Crystal record: Y2In2Ge2N (I4/mmm)

Y2In2Ge2N was modelled from Y2Sc2Ge2N (I4/mmm; itself a constructed crystal) by replacing Sc by In.

Structure relaxed by r2SCAN in the program VASP. Also run on that structure: LDA (GPAW). Relaxed separately: PBEsol (VASP) and the machine-learned potential PET-OMAD-S.

Computing times, on virtual CPUs of a shared Intel Xeon server
Method | k-points | One run
r2SCAN (VASP) | 9×9×9 | not given
r2SCAN (GPAW) | 9×9×9 | 12 min on 8 CPUs
PBEsol (VASP) | 9×9×9 | not given
LDA (GPAW) | 9×9×9 | 6.7 min on 4 CPUs
MS2 (VASP) | 9×9×9 | not given
MS0 (VASP) | 9×9×9 | not given
PET-OMAD-S | n/a | under 1 s on 1 CPU
One run is the wall time to compute the 7-atom cell from scratch, at fixed geometry with those k-points, plus any analysis of its bands, orbitals and charges, which differs between methods.

A machine-learned potential finds that this structure, once disturbed, distorts and gains at least 45 meV per atom. The density of states is a broadened average over interpolated bands, and can be 20% or more from the value at the Fermi level itself.

The crystal is tetragonal, I4/mmm (No. 139), with a = 4.516 Å, c = 14.731 Å. Its sites are N 2a (0, 0, 0); In 4c (0, 1/2, 0); Ge 4e (0, 0, 0.3613); Y 4e (0, 0, 0.1594).

At 0 K, PET-OMAD-S finds it unstable, with imaginary vibration in a supercell of 28 atoms (down to 51i cm⁻¹).

Method | Formation energy (eV/atom) | Volume per atom (Å³) | Bulk modulus (GPa) | Density of states at E_F (states/eV per atom)
r2SCAN | −0.480 | 21.46 | n/a | 0.31
PBEsol | −0.432 | 20.97 | n/a | 0.38
PET-OMAD-S | −0.433 | 20.79 | 77 | n/a
LDA | n/a | n/a | n/a | 0.38

It has no band gap in r2SCAN.